Relaxed surfaces of HgCd3Li8Cl16 (Pm)

Miller indices refer to the conventional cell with roughly a = 6.5 Å, b = 3.8 Å, c = 23.8 Å, beta = 94.5°. A slab's termination, or an adsorbate's site, needn't be the most stable one. Unless it was free, the lattice is the bulk crystal's, which may come from another functional.

A (001) slab (3 Cd, 16 Cl, 1 Hg and 8 Li atoms), relaxed in r2SCAN+rVV10 with the first 16 atoms held:
28
Lattice="3.7604 0 0 0 6.3561 0 0 0 35.3499" pbc="T T F"
Hg 1.88 3.342 11.814
Cl 1.88 1.048 13.327
Cl 0 4.182 13.473
Cd 0 1.916 14.896
Cl 1.88 3.053 16.452
Cl 0 6.321 16.549
Li 1.88 0.927 17.892
Li 0 4.232 17.954
Cl 0 2.092 19.374
Cl 1.88 5.236 19.369
Li 1.88 3.134 20.805
Li 0 6.331 20.817
Cl 1.88 1.039 22.26
Cl 0 4.208 22.253
Li 0 2.093 23.684
Li 1.88 5.312 23.713
Cl 0 0.19 7.186
Cl 1.88 3.266 7.175
Li 1.88 1.136 8.11
Cd 0 4.403 8.475
Cl 0 2.26 10.212
Cl 1.88 5.404 10.168
Cl 1.88 3.191 25.136
Cl 0 6.314 25.115
Cd 0 4.321 26.93
Li 1.88 1.185 27.009
Cl 0 2.121 28.058
Cl 1.88 5.464 28.181

A (001) slab (6 Cd, 32 Cl, 2 Hg and 16 Li atoms), relaxed in r2SCAN+rVV10 with the first 30 atoms held:
56
Lattice="3.7604 0 0 0 6.3561 0 0 0 59.3059" pbc="T T F"
Li 1.88 0.927 17.892
Li 0 4.232 17.954
Cl 0 2.092 19.374
Cl 1.88 5.236 19.369
Li 1.88 3.134 20.805
Li 0 6.331 20.817
Cl 1.88 1.039 22.26
Cl 0 4.208 22.253
Li 0 2.093 23.684
Li 1.88 5.312 23.713
Cl 1.88 3.19 25.139
Cl 0 6.315 25.115
Cd 0 4.318 26.931
Li 1.88 1.19 26.996
Cl 0 2.116 28.058
Cl 1.88 5.472 28.16
Cl 1.88 1.161 31.146
Cl 0 4.449 31.153
Li 1.88 5.391 32.08
Cd 0 2.3 32.431
Cl 1.88 3.302 34.126
Cl 0 0.156 34.171
Hg 1.88 1.239 35.77
Cl 1.88 5.301 37.283
Cl 0 2.079 37.429
Cd 0 6.17 38.852
Cl 1.88 0.95 40.408
Cl 0 4.218 40.505
Li 1.88 5.18 41.848
Li 0 2.13 41.91
Cl 0 0.19 7.186
Cl 1.88 3.266 7.175
Li 1.88 1.136 8.11
Cd 0 4.403 8.475
Cl 0 2.26 10.212
Cl 1.88 5.404 10.168
Hg 1.88 3.342 11.814
Cl 1.88 1.048 13.327
Cl 0 4.182 13.473
Cd 0 1.916 14.896
Cl 1.88 3.053 16.452
Cl 0 6.321 16.549
Cl 1.88 3.133 43.325
Cl 0 6.346 43.33
Li 1.88 1.031 44.761
Li 0 4.228 44.773
Cl 0 2.106 46.209
Cl 1.88 5.293 46.216
Li 0 6.346 47.64
Li 1.88 3.209 47.669
Cl 1.88 1.088 49.092
Cl 0 4.212 49.071
Cd 0 2.219 50.886
Li 1.88 5.438 50.965
Cl 0 0.019 52.014
Cl 1.88 3.361 52.137
